Relaxed point defects in Ru3Nb5O16 (Cmm2)

Each is one defect in a periodic cell, named by the atoms that it adds and removes. Nearby atoms may have rearranged, and its site needn't be the most stable one. Unless it was free, the lattice is the bulk crystal's, which may come from another functional.

One O vacancy (Nb20O63Ru12, net moment 4 μB), relaxed in r2SCAN:
95
Lattice="6.7994 -6.812 0 -13.5989 0 0 0 0 -11.7855" pbc="T T T"
Ru -6.799 -3.706 -11.144
Ru -10.18 -0.013 -11.094
Ru -3.419 -0.013 -11.094
O 0 -5.369 -10.963
O -3.326 -4.868 -11.013
O 3.326 -4.868 -11.013
Ru 0 -3.361 -10.979
O -10.208 -1.979 -11.002
O -3.39 -1.979 -11.002
O -6.799 -1.528 -11.002
O 0 -1.332 -10.917
Nb -6.799 -6.61 -9.767
Nb -10.061 -3.447 -9.775
Nb -3.538 -3.447 -9.775
Nb -6.799 -0.078 -9.798
O -4.764 -6.695 -9.527
O 4.764 -6.695 -9.527
O -8.135 -3.51 -9.517
O -5.463 -3.51 -9.517
O -1.494 -3.374 -9.504
O 1.494 -3.374 -9.504
O -8.819 -0.044 -9.5
O -4.78 -0.044 -9.5
Nb 0 -3.241 -8.302
O 0 -1.305 -8.173
O -6.799 -5.426 -8.058
O 0 -5.443 -8.149
O -3.371 -4.748 -8.087
O 3.371 -4.748 -8.087
O -10.197 -2.061 -8.083
O -3.402 -2.061 -8.083
O -6.799 -1.343 -8.07
Nb -10.193 -0.122 -8.006
Nb -3.406 -0.122 -8.006
Nb -6.799 -3.287 -7.863
O -1.963 -6.754 -6.679
O 1.963 -6.754 -6.679
O -8.289 -3.409 -6.653
O -5.31 -3.409 -6.653
O -11.633 -0.013 -6.688
O -1.965 -0.013 -6.688
Nb 0 -6.552 -6.586
Nb -3.238 -3.548 -6.558
Nb 3.238 -3.548 -6.558
O -1.289 -3.406 -6.647
O 1.289 -3.406 -6.647
Nb -6.799 -6.71 -6.542
O -6.799 -5.445 -5.155
Ru -6.799 -3.356 -5.21
O -10.207 -2.133 -5.171
O -3.392 -2.133 -5.171
O -6.799 -1.244 -5.204
Ru -10.197 -0.042 -5.171
Ru -3.402 -0.042 -5.171
O 0 -5.453 -5.052
O -3.38 -4.754 -5.115
O 3.38 -4.754 -5.115
O 0 -1.288 -5.147
Ru 0 -3.37 -4.998
O -8.139 -3.375 -3.635
O -5.46 -3.375 -3.635
O -1.493 -3.367 -3.601
O 1.493 -3.367 -3.601
O -8.824 -0.073 -3.609
O -4.775 -0.073 -3.609
O -11.577 -0.024 -3.622
O -2.021 -0.024 -3.622
Nb -10.074 -3.313 -3.515
Nb -3.525 -3.313 -3.515
Nb -6.799 -0.166 -3.535
Nb 0 -0.102 -3.501
Nb 0 -3.474 -2.295
O 0 -5.461 -2.248
O -6.799 -5.447 -2.187
O -3.364 -4.79 -2.232
O 3.364 -4.79 -2.232
O 0 -1.396 -2.191
O -10.225 -1.977 -2.15
O -3.374 -1.977 -2.15
O -6.799 -1.465 -2.126
Nb -3.416 -6.768 -2.018
Nb 3.416 -6.768 -2.018
Nb -6.799 -3.491 -1.921
O -4.834 -6.704 -0.692
O 4.834 -6.704 -0.692
O -8.296 -3.507 -0.726
O -5.302 -3.507 -0.726
O -1.294 -3.395 -0.729
O 1.294 -3.395 -0.729
O -8.765 -0.005 -0.749
O -4.834 -0.005 -0.749
Ru -3.308 -3.419 -0.648
Ru 3.308 -3.419 -0.648
Ru -6.799 -0.012 -0.637
Ru -6.799 -6.622 -0.452
